Relaxed structures from a DFT study of Cl at the coincidence interface of Ir(111) with Ta-terminated WC-type TaN(0001)

They can include metastable forms and reference structures, such as a clean host or a free molecule. Learned potentials proposed many of the starting structures, and made any amorphous part.

A periodic cell (ClIr95N39Ta52), relaxed in r2SCAN with the first 42 atoms held:
187
Lattice="10.8748 0 0 -5.4374 9.4178 0 -5.4374 3.1393 24.319" pbc="T T T"
N 0.795 2.905 20.418
N 3.692 3.577 20.423
N -1.303 5.081 20.423
N 1.629 5.771 20.401
N -6.347 6.482 20.418
N -0.437 7.926 20.418
N 2.497 8.655 20.423
N -4.267 4.31 20.462
N -3.405 7.219 20.454
N -5.475 9.406 20.454
N -2.546 10.105 20.454
N 0.405 10.814 20.462
N -7.564 11.607 20.462
Ta 5.283 3.018 21.908
Ta -2.583 3.983 21.908
Ta 0.355 4.648 21.879
Ta 3.238 5.229 21.879
Ta -4.751 5.972 21.906
Ta -1.693 6.804 21.905
Ta 1.294 7.435 21.879
Ta -6.691 8.131 21.905
Ta -3.809 8.91 21.89
Ta -0.793 9.563 21.906
Ta -8.689 10.312 21.908
Ta -5.882 11.196 21.906
Ta -3.043 11.796 21.905
Ir 1.629 5.771 24.042
Ir 0.355 3.316 24.122
Ir 3.125 3.526 24.098
Ir -1.063 5.597 24.098
Ir -6.483 5.896 24.122
Ir -5.123 8.137 24.125
Ir 0.139 8.101 24.122
Ir -8.05 8.189 24.098
Ir -2.482 8.158 24.125
Ir -3.821 10.435 24.125
Ir -3.694 5.772 24.177
Ir -6.584 10.38 24.177
Ir -1.148 10.579 24.177
Ir -2.432 3.304 24.312
Ir -5.079 3.487 24.312
Ir -9.352 10.521 24.312
Ir 3.014 1.803 2.129
Ir 5.72 1.821 2.092
Ir 0.271 1.898 2.131
Ir 8.418 1.875 2.09
Ir -1.133 4.213 2.097
Ir 1.638 4.197 2.085
Ir 4.334 4.164 2.095
Ir 7.023 4.186 2.093
Ir -2.515 6.538 2.128
Ir 0.244 6.534 2.086
Ir 5.642 6.541 2.134
Ir 2.966 6.573 2.086
Ir -1.063 8.865 2.134
Ir 1.646 8.923 2.097
Ir 4.352 8.962 2.126
Ir -3.819 8.907 2.199
Ir 4.342 1.045 4.321
Ir -1.108 1.077 4.327
Ir 1.609 1.07 4.348
Ir 7.059 1.051 4.309
Ir -2.472 3.424 4.306
Ir 0.251 3.435 4.314
Ir 2.961 3.415 4.322
Ir 5.674 3.402 4.303
Ir -3.854 5.756 4.324
Ir -1.1 5.765 4.317
Ir 1.609 5.768 4.299
Ir 4.304 5.758 4.312
Ir -5.201 8.116 4.349
Ir -2.46 8.111 4.35
Ir 0.27 8.105 4.317
Ir 2.97 8.116 4.321
Ir -1.122 2.62 6.526
Ir 1.586 2.64 6.545
Ir 4.296 2.644 6.519
Ir 7.038 2.625 6.498
Ir -2.454 4.986 6.516
Ir 5.687 4.986 6.516
Ir -3.825 7.331 6.536
Ir -1.097 7.331 6.536
Ir -5.202 9.683 6.539
Ir -2.48 9.689 6.527
Ir 0.237 9.692 6.52
Ir 2.955 9.663 6.526
Ir 0.244 4.98 6.555
Ir 2.945 4.99 6.557
Ir 1.598 7.324 6.562
Ir 4.312 7.313 6.552
Ir 8.374 1.788 8.698
Ir 2.927 1.854 8.745
Ir 5.612 1.872 8.693
Ir 4.313 4.232 8.709
Ir 7.07 4.201 8.685
Ir -2.454 6.555 8.732
Ir -3.839 8.908 8.733
Ir -1.142 8.913 8.723
Ir 1.561 8.902 8.749
Ir 4.316 8.88 8.737
Ir 0.231 1.811 8.766
Ir -1.095 4.154 8.753
Ir 1.614 4.177 8.79
Ir 0.234 6.526 8.788
Ir 2.945 6.545 8.808
Ir 5.715 6.546 8.765
Ir 5.734 3.506 10.828
Ir -2.487 3.326 10.872
Ir -1.164 10.452 10.888
Ir 1.466 10.513 10.901
Ir 0.254 3.342 11.025
Ir -3.742 5.742 11
Ir -5.136 8.133 11.023
Ir -2.499 8.168 11.042
Ir -6.653 10.394 11.01
Ir -3.895 10.451 11.035
Ir -1.082 5.615 11.082
Ir 1.553 5.836 11.148
Ir 4.333 6.048 11.091
Ir 0.1 8.065 11.125
Ir 2.752 8.192 11.119
Cl 3.555 3.591 11.755
Ta -0.429 1.755 13.284
Ta 2.388 2.291 13.295
Ta 5.413 3.012 13.338
Ta -2.543 3.978 13.285
Ta 0.375 4.644 13.298
Ta -4.701 5.996 13.302
Ta -1.67 6.825 13.29
Ta 1.312 7.456 13.34
Ta -6.676 8.136 13.287
Ta -3.818 8.9 13.287
Ta -0.765 9.59 13.286
Ta 2.206 10.322 13.293
Ta 3.277 5.296 13.38
N -2.094 2.184 14.745
N -3.386 7.223 14.745
N -5.463 9.401 14.744
N -2.539 10.11 14.731
N 0.818 2.893 14.769
N 3.742 3.58 14.776
N -4.227 4.316 14.75
N -1.275 5.086 14.771
N 1.646 5.782 14.805
N 4.541 6.493 14.789
N -0.424 7.939 14.781
N 2.515 8.669 14.785
N 0.436 10.814 14.76
Ta 2.487 2.389 16.162
Ta 5.413 3.106 16.176
Ta -2.539 3.85 16.164
Ta 0.39 4.573 16.171
Ta 3.317 5.283 16.191
Ta -4.639 6.01 16.171
Ta -1.708 6.743 16.165
Ta 1.232 7.468 16.185
Ta -6.717 8.195 16.171
Ta -3.795 8.912 16.159
Ta -0.856 9.631 16.165
Ta 2.078 10.366 16.17
Ta -5.88 11.097 16.163
N 0.806 2.875 17.596
N 3.735 3.583 17.602
N -4.221 4.32 17.605
N -1.299 5.054 17.597
N 1.638 5.772 17.603
N -6.306 6.499 17.604
N -3.387 7.221 17.599
N -0.454 7.948 17.6
N 2.488 8.681 17.604
N -5.467 9.402 17.599
N -2.539 10.113 17.597
N 0.394 10.838 17.606
N -7.559 11.579 17.602
Ta 5.398 3.103 19.042
Ta -2.556 3.848 19.039
Ta 0.375 4.571 19.021
Ta 3.304 5.282 19.026
Ta -4.651 6.009 19.036
Ta -1.719 6.74 19.031
Ta 1.223 7.463 19.024
Ta -6.725 8.193 19.033
Ta -3.803 8.912 19.034
Ta -0.866 9.628 19.035
Ta -8.81 10.365 19.041
Ta -5.891 11.098 19.033
Ta -2.965 11.801 19.03

A periodic cell (ClIr95N39Ta52), relaxed in r2SCAN with the first 42 atoms held:
187
Lattice="10.8748 0 0 -5.4374 9.4178 0 -5.4374 3.1393 24.319" pbc="T T T"
N 0.795 2.905 20.418
N 3.692 3.577 20.423
N -1.303 5.081 20.423
N 1.629 5.771 20.401
N -6.347 6.482 20.418
N -0.437 7.926 20.418
N 2.497 8.655 20.423
N -4.267 4.31 20.462
N -3.405 7.219 20.454
N -5.475 9.406 20.454
N -2.546 10.105 20.454
N 0.405 10.814 20.462
N -7.564 11.607 20.462
Ta 5.283 3.018 21.908
Ta -2.583 3.983 21.908
Ta 0.355 4.648 21.879
Ta 3.238 5.229 21.879
Ta -4.751 5.972 21.906
Ta -1.693 6.804 21.905
Ta 1.294 7.435 21.879
Ta -6.691 8.131 21.905
Ta -3.809 8.91 21.89
Ta -0.793 9.563 21.906
Ta -8.689 10.312 21.908
Ta -5.882 11.196 21.906
Ta -3.043 11.796 21.905
Ir 1.629 5.771 24.042
Ir 0.355 3.316 24.122
Ir 3.125 3.526 24.098
Ir -1.063 5.597 24.098
Ir -6.483 5.896 24.122
Ir -5.123 8.137 24.125
Ir 0.139 8.101 24.122
Ir -8.05 8.189 24.098
Ir -2.482 8.158 24.125
Ir -3.821 10.435 24.125
Ir -3.694 5.772 24.177
Ir -6.584 10.38 24.177
Ir -1.148 10.579 24.177
Ir -2.432 3.304 24.312
Ir -5.079 3.487 24.312
Ir -9.352 10.521 24.312
Ir 3.034 1.805 2.128
Ir 5.741 1.824 2.091
Ir 0.295 1.899 2.138
Ir 8.44 1.88 2.091
Ir -1.111 4.216 2.1
Ir 1.659 4.199 2.086
Ir 4.355 4.165 2.098
Ir 7.044 4.189 2.093
Ir -2.496 6.541 2.128
Ir 0.263 6.537 2.086
Ir 5.661 6.54 2.134
Ir 2.986 6.574 2.086
Ir -1.044 8.869 2.133
Ir 1.666 8.926 2.095
Ir 4.372 8.963 2.128
Ir -3.801 8.909 2.2
Ir 4.375 1.046 4.322
Ir -1.079 1.077 4.325
Ir 7.089 1.056 4.303
Ir -2.442 3.429 4.306
Ir 0.284 3.445 4.323
Ir 2.996 3.414 4.318
Ir 5.707 3.406 4.309
Ir -3.818 5.761 4.327
Ir -1.075 5.777 4.322
Ir 1.641 5.77 4.3
Ir 4.337 5.759 4.319
Ir 0.301 8.109 4.32
Ir 3 8.117 4.316
Ir 1.644 1.07 4.353
Ir -5.167 8.115 4.353
Ir -2.427 8.115 4.35
Ir -1.075 2.621 6.516
Ir 1.63 2.643 6.543
Ir 4.342 2.648 6.524
Ir 7.08 2.63 6.502
Ir -2.405 4.991 6.524
Ir 5.727 4.985 6.527
Ir -3.78 7.333 6.541
Ir -5.164 9.686 6.536
Ir -2.442 9.707 6.535
Ir 0.28 9.697 6.526
Ir 2.997 9.669 6.509
Ir 0.297 4.98 6.555
Ir 2.997 4.989 6.561
Ir -1.05 7.347 6.554
Ir 1.639 7.328 6.562
Ir 4.353 7.316 6.553
Ir 2.978 1.85 8.74
Ir 8.437 1.794 8.681
Ir 5.687 1.862 8.698
Ir -1.043 4.162 8.736
Ir 4.384 4.237 8.746
Ir 7.135 4.218 8.694
Ir -2.382 6.575 8.743
Ir -3.79 8.909 8.725
Ir 1.612 8.91 8.739
Ir 4.362 8.878 8.731
Ir 0.268 1.806 8.763
Ir 1.661 4.198 8.789
Ir 0.291 6.54 8.794
Ir 2.989 6.575 8.807
Ir 5.771 6.551 8.763
Ir -1.082 8.94 8.758
Ir 1.562 10.527 10.849
Ir -2.394 3.3 10.873
Ir 5.808 3.496 10.877
Ir -3.669 5.747 11.014
Ir -5.118 8.114 11.038
Ir 2.86 8.133 11.038
Ir -2.498 8.193 10.975
Ir -6.605 10.382 11
Ir -3.832 10.461 11.044
Ir -1.108 10.702 11.01
Ir 0.394 3.331 11.074
Ir 3.118 3.552 11.114
Ir -1.041 5.514 11.102
Ir 1.686 5.712 11.142
Ir 4.388 5.884 11.087
Cl -0.255 7.968 11.717
Ta -0.466 1.769 13.286
Ta 2.371 2.373 13.294
Ta 5.267 3.035 13.289
Ta -2.603 3.969 13.289
Ta 0.339 4.641 13.323
Ta 3.246 5.219 13.331
Ta -4.741 5.973 13.295
Ta -1.755 6.765 13.334
Ta 1.347 7.411 13.338
Ta 4.18 8.133 13.28
Ta -3.823 8.904 13.287
Ta -0.862 9.646 13.328
Ta 2.155 10.318 13.271
N -2.138 2.182 14.736
N -4.277 4.315 14.746
N -3.423 7.216 14.749
N -5.487 9.408 14.732
N -2.559 10.119 14.748
N 0.374 10.824 14.744
N 0.779 2.904 14.781
N 3.683 3.582 14.785
N -1.327 5.075 14.777
N 1.628 5.779 14.794
N 4.527 6.484 14.783
N -0.456 7.93 14.779
N 2.49 8.652 14.767
Ta 2.455 2.388 16.171
Ta 5.381 3.105 16.166
Ta -2.575 3.844 16.163
Ta 0.359 4.572 16.179
Ta 3.292 5.284 16.182
Ta -4.667 6.008 16.169
Ta -1.733 6.741 16.175
Ta 1.207 7.465 16.177
Ta -6.738 8.192 16.163
Ta -3.818 8.912 16.159
Ta -0.881 9.626 16.174
Ta 2.047 10.364 16.157
Ta -5.909 11.097 16.162
N 0.784 2.874 17.599
N 3.716 3.584 17.602
N -4.242 4.317 17.602
N -1.32 5.05 17.601
N 1.622 5.773 17.6
N -6.324 6.499 17.6
N -3.406 7.221 17.601
N -0.469 7.944 17.601
N 2.47 8.68 17.597
N -5.485 9.401 17.596
N -2.558 10.112 17.601
N 0.377 10.837 17.602
N -7.58 11.575 17.598
Ta 5.388 3.103 19.04
Ta -2.568 3.847 19.039
Ta 0.365 4.571 19.023
Ta 3.295 5.282 19.023
Ta -4.661 6.009 19.035
Ta -1.729 6.739 19.034
Ta 1.216 7.463 19.022
Ta -6.734 8.192 19.03
Ta -3.813 8.911 19.035
Ta -0.874 9.627 19.036
Ta -8.82 10.364 19.037
Ta -5.902 11.097 19.033
Ta -2.974 11.801 19.032

A periodic cell (ClIr95N39Ta52), relaxed in r2SCAN with the first 42 atoms held:
187
Lattice="10.8748 0 0 -5.4374 9.4178 0 -5.4374 3.1393 24.319" pbc="T T T"
N 0.795 2.905 20.418
N 3.692 3.577 20.423
N -1.303 5.081 20.423
N 1.629 5.771 20.401
N -6.347 6.482 20.418
N -0.437 7.926 20.418
N 2.497 8.655 20.423
N -4.267 4.31 20.462
N -3.405 7.219 20.454
N -5.475 9.406 20.454
N -2.546 10.105 20.454
N 0.405 10.814 20.462
N -7.564 11.607 20.462
Ta 5.283 3.018 21.908
Ta -2.583 3.983 21.908
Ta 0.355 4.648 21.879
Ta 3.238 5.229 21.879
Ta -4.751 5.972 21.906
Ta -1.693 6.804 21.905
Ta 1.294 7.435 21.879
Ta -6.691 8.131 21.905
Ta -3.809 8.91 21.89
Ta -0.793 9.563 21.906
Ta -8.689 10.312 21.908
Ta -5.882 11.196 21.906
Ta -3.043 11.796 21.905
Ir 1.629 5.771 24.042
Ir 0.355 3.316 24.122
Ir 3.125 3.526 24.098
Ir -1.063 5.597 24.098
Ir -6.483 5.896 24.122
Ir -5.123 8.137 24.125
Ir 0.139 8.101 24.122
Ir -8.05 8.189 24.098
Ir -2.482 8.158 24.125
Ir -3.821 10.435 24.125
Ir -3.694 5.772 24.177
Ir -6.584 10.38 24.177
Ir -1.148 10.579 24.177
Ir -2.432 3.304 24.312
Ir -5.079 3.487 24.312
Ir -9.352 10.521 24.312
Ir 3.028 1.801 2.125
Ir 5.735 1.819 2.088
Ir 0.283 1.896 2.132
Ir 8.435 1.872 2.093
Ir -1.12 4.213 2.097
Ir 1.649 4.196 2.082
Ir 4.347 4.164 2.095
Ir 7.038 4.179 2.099
Ir -2.499 6.543 2.136
Ir 0.26 6.531 2.088
Ir 5.653 6.539 2.134
Ir 2.98 6.572 2.087
Ir -1.049 8.864 2.129
Ir 1.658 8.922 2.098
Ir 4.364 8.958 2.13
Ir -3.808 8.908 2.196
Ir 4.364 1.035 4.317
Ir 7.08 1.044 4.311
Ir -1.085 1.069 4.331
Ir 1.63 1.051 4.34
Ir -2.442 3.417 4.314
Ir 0.281 3.426 4.329
Ir 2.994 3.413 4.308
Ir 5.71 3.403 4.29
Ir -3.823 5.751 4.324
Ir -1.076 5.757 4.324
Ir 1.632 5.763 4.306
Ir 4.328 5.758 4.317
Ir -2.436 8.089 4.333
Ir 0.29 8.101 4.317
Ir 2.987 8.114 4.323
Ir -5.181 8.107 4.352
Ir -1.093 2.617 6.532
Ir 1.65 2.616 6.466
Ir 4.379 2.646 6.477
Ir 7.061 2.618 6.508
Ir -2.422 4.981 6.531
Ir 5.718 4.978 6.515
Ir -3.795 7.32 6.537
Ir 4.339 7.311 6.548
Ir -2.437 9.647 6.504
Ir 0.242 9.694 6.546
Ir 2.975 9.661 6.526
Ir 0.273 4.974 6.563
Ir 2.987 4.976 6.561
Ir -1.073 7.334 6.555
Ir 1.621 7.321 6.56
Ir -5.166 9.669 6.551
Ir 8.391 1.785 8.703
Ir 5.644 1.879 8.685
Cl 2.402 2.161 8.65
Ir 7.101 4.197 8.699
Ir 4.4 4.292 8.745
Ir -2.427 6.564 8.748
Ir 4.319 8.854 8.748
Ir 0.124 1.723 8.829
Ir -1.075 4.158 8.753
Ir 0.248 6.542 8.797
Ir 2.978 6.586 8.791
Ir 5.741 6.558 8.772
Ir -3.839 8.839 8.759
Ir 1.555 8.905 8.757
Ir -1.143 8.953 8.763
Ir 1.656 4.327 8.872
Ir 5.736 3.461 10.846
Ir -2.445 3.305 10.884
Ir 1.467 10.48 10.895
Ir -3.707 5.719 11.02
Ir -2.473 8.187 11.039
Ir -6.657 10.368 11.045
Ir -1.239 10.619 11.002
Ir 0.332 3.338 11.084
Ir -1.057 5.611 11.093
Ir 4.364 5.873 11.063
Ir -5.143 8.084 11.072
Ir 0.144 8.079 11.073
Ir 2.808 8.144 11.089
Ir 3.107 3.593 11.209
Ir 1.605 5.776 11.216
Ir -3.916 10.408 11.183
Ta -0.457 1.776 13.301
Ta 2.404 2.371 13.319
Ta 5.291 3.047 13.288
Ta -2.582 3.989 13.289
Ta 0.342 4.657 13.337
Ta 3.24 5.248 13.345
Ta -4.741 5.993 13.296
Ta -1.692 6.816 13.287
Ta 1.294 7.461 13.336
Ta 4.174 8.148 13.298
Ta -3.819 8.903 13.307
Ta -0.768 9.598 13.251
Ta 2.168 10.343 13.293
N -2.124 2.197 14.748
N -4.263 4.331 14.743
N -3.402 7.226 14.747
N -5.477 9.413 14.743
N -2.545 10.109 14.741
N 0.402 10.828 14.74
N 0.794 2.909 14.788
N 3.696 3.587 14.782
N -1.304 5.092 14.779
N 1.625 5.784 14.806
N 4.528 6.495 14.788
N -0.442 7.948 14.774
N 2.495 8.674 14.781
Ta 2.468 2.389 16.174
Ta 5.392 3.113 16.163
Ta -2.564 3.856 16.164
Ta 0.37 4.578 16.184
Ta 3.298 5.291 16.186
Ta -4.657 6.017 16.169
Ta -1.724 6.748 16.166
Ta 1.216 7.474 16.182
Ta -6.733 8.2 16.171
Ta -3.808 8.917 16.163
Ta -0.872 9.636 16.158
Ta 2.057 10.375 16.165
Ta -5.899 11.105 16.17
N 0.792 2.878 17.603
N 3.725 3.589 17.603
N -4.236 4.323 17.602
N -1.314 5.058 17.602
N 1.627 5.778 17.604
N -6.318 6.503 17.603
N -3.398 7.224 17.6
N -0.465 7.952 17.599
N 2.476 8.686 17.602
N -5.479 9.406 17.601
N -2.548 10.115 17.599
N 0.381 10.843 17.6
N -7.574 11.583 17.602
Ta 5.391 3.105 19.039
Ta -2.564 3.85 19.039
Ta 0.369 4.573 19.024
Ta 3.298 5.284 19.025
Ta -4.657 6.011 19.035
Ta -1.725 6.742 19.031
Ta 1.218 7.466 19.023
Ta -6.731 8.195 19.033
Ta -3.809 8.913 19.035
Ta -0.871 9.63 19.033
Ta -8.817 10.367 19.039
Ta -5.898 11.1 19.036
Ta -2.97 11.803 19.033

A periodic cell (ClIr95N39Ta52), relaxed in r2SCAN with the first 42 atoms held:
187
Lattice="10.8748 0 0 -5.4374 9.4178 0 -5.4374 3.1393 24.319" pbc="T T T"
N 0.795 2.905 20.418
N 3.692 3.577 20.423
N -1.303 5.081 20.423
N 1.629 5.771 20.401
N -6.347 6.482 20.418
N -0.437 7.926 20.418
N 2.497 8.655 20.423
N -4.267 4.31 20.462
N -3.405 7.219 20.454
N -5.475 9.406 20.454
N -2.546 10.105 20.454
N 0.405 10.814 20.462
N -7.564 11.607 20.462
Ta 5.283 3.018 21.908
Ta -2.583 3.983 21.908
Ta 0.355 4.648 21.879
Ta 3.238 5.229 21.879
Ta -4.751 5.972 21.906
Ta -1.693 6.804 21.905
Ta 1.294 7.435 21.879
Ta -6.691 8.131 21.905
Ta -3.809 8.91 21.89
Ta -0.793 9.563 21.906
Ta -8.689 10.312 21.908
Ta -5.882 11.196 21.906
Ta -3.043 11.796 21.905
Ir 1.629 5.771 24.042
Ir 0.355 3.316 24.122
Ir 3.125 3.526 24.098
Ir -1.063 5.597 24.098
Ir -6.483 5.896 24.122
Ir -5.123 8.137 24.125
Ir 0.139 8.101 24.122
Ir -8.05 8.189 24.098
Ir -2.482 8.158 24.125
Ir -3.821 10.435 24.125
Ir -3.694 5.772 24.177
Ir -6.584 10.38 24.177
Ir -1.148 10.579 24.177
Ir -2.432 3.304 24.312
Ir -5.079 3.487 24.312
Ir -9.352 10.521 24.312
Ir 3.027 1.807 2.13
Ir 5.735 1.823 2.093
Ir 0.289 1.901 2.134
Ir 8.434 1.877 2.096
Ir -1.114 4.215 2.102
Ir 1.653 4.197 2.087
Ir 4.348 4.166 2.102
Ir 7.039 4.188 2.095
Ir -2.501 6.54 2.13
Ir 0.258 6.535 2.091
Ir 5.655 6.541 2.135
Ir 2.98 6.57 2.091
Ir -1.05 8.868 2.135
Ir 1.66 8.926 2.098
Ir 4.366 8.963 2.128
Ir -3.805 8.908 2.2
Ir 4.368 1.046 4.326
Ir -1.085 1.074 4.325
Ir 7.082 1.056 4.31
Ir -2.45 3.429 4.308
Ir 0.272 3.434 4.325
Ir 2.994 3.409 4.33
Ir 5.701 3.404 4.309
Ir -3.827 5.76 4.33
Ir -1.088 5.776 4.326
Ir 1.629 5.772 4.318
Ir 4.33 5.758 4.319
Ir 0.29 8.111 4.318
Ir 2.993 8.117 4.316
Ir 1.637 1.069 4.354
Ir -5.175 8.115 4.355
Ir -2.437 8.117 4.357
Ir -1.085 2.623 6.518
Ir 1.615 2.646 6.541
Ir 4.334 2.648 6.538
Ir 7.072 2.628 6.512
Ir -2.423 4.986 6.532
Ir 5.717 4.984 6.533
Ir -3.792 7.333 6.547
Ir -5.172 9.684 6.541
Ir -2.445 9.704 6.547
Ir 0.273 9.703 6.533
Ir 2.987 9.665 6.52
Ir 0.278 4.978 6.556
Ir 2.984 4.985 6.557
Ir -1.063 7.346 6.559
Ir 1.627 7.318 6.557
Ir 4.347 7.314 6.553
Ir 8.424 1.789 8.696
Ir 2.96 1.856 8.729
Ir 5.691 1.896 8.707
Ir 7.13 4.187 8.719
Ir -2.415 6.577 8.741
Ir -3.799 8.907 8.742
Ir 1.618 8.902 8.697
Ir 4.344 8.886 8.746
Ir 0.254 1.805 8.762
Ir -1.067 4.152 8.752
Ir 1.644 4.194 8.793
Ir 4.357 4.238 8.752
Ir 0.27 6.532 8.786
Ir 2.985 6.57 8.791
Ir 5.758 6.553 8.767
Ir -1.09 8.951 8.781
Ir -2.453 3.261 10.878
Ir 5.757 3.608 10.908
Ir -3.648 5.746 11.014
Ir -2.469 8.193 11.032
Ir -6.588 10.39 10.97
Ir -1.194 10.711 11.024
Ir 0.348 3.33 11.073
Ir 3.083 3.576 11.103
Ir -1.049 5.557 11.095
Ir 4.351 5.887 11.068
Ir 0.113 7.916 11.126
Ir -5.133 8.106 11.054
Ir 2.874 8.125 11.06
Ir -3.859 10.453 11.05
Ir 1.617 5.752 11.206
Cl 0.995 10.1 11.281
Ta -0.45 1.755 13.285
Ta 2.378 2.368 13.293
Ta 5.247 3.056 13.299
Ta -2.584 3.978 13.275
Ta 0.339 4.641 13.333
Ta 3.236 5.227 13.337
Ta -4.751 5.964 13.278
Ta -1.686 6.818 13.284
Ta 1.326 7.446 13.345
Ta -6.679 8.147 13.289
Ta -3.794 8.892 13.283
Ta -0.834 9.559 13.317
Ta 2.247 10.334 13.257
N -2.126 2.182 14.73
N -4.271 4.317 14.734
N -3.404 7.217 14.733
N -5.47 9.408 14.736
N -2.543 10.099 14.735
N 0.371 10.824 14.737
N 0.788 2.9 14.783
N 3.681 3.582 14.785
N -1.308 5.078 14.773
N 1.624 5.776 14.804
N 4.531 6.489 14.779
N -0.435 7.929 14.785
N 2.509 8.688 14.767
Ta 2.054 10.37 16.147
Ta 2.462 2.384 16.168
Ta 5.386 3.104 16.162
Ta -2.567 3.847 16.155
Ta 0.366 4.571 16.181
Ta 3.295 5.287 16.183
Ta -4.659 6.01 16.16
Ta -1.726 6.738 16.164
Ta 1.218 7.469 16.183
Ta -6.73 8.196 16.165
Ta -3.809 8.909 16.155
Ta -0.871 9.628 16.168
Ta -5.897 11.097 16.162
N 0.791 2.873 17.599
N 3.721 3.584 17.6
N -4.236 4.318 17.597
N -1.317 5.051 17.598
N 1.626 5.773 17.602
N -6.318 6.499 17.598
N -3.4 7.219 17.595
N -0.464 7.945 17.601
N 2.476 8.685 17.596
N -5.479 9.402 17.596
N -2.55 10.111 17.598
N 0.382 10.839 17.596
N -7.576 11.577 17.594
Ta 5.391 3.103 19.037
Ta -2.565 3.847 19.036
Ta 0.368 4.571 19.023
Ta 3.298 5.282 19.023
Ta -4.658 6.009 19.032
Ta -1.726 6.739 19.03
Ta 1.218 7.464 19.023
Ta -6.731 8.193 19.03
Ta -3.809 8.911 19.033
Ta -0.872 9.627 19.034
Ta -8.817 10.366 19.035
Ta -5.899 11.097 19.033
Ta -2.971 11.801 19.031
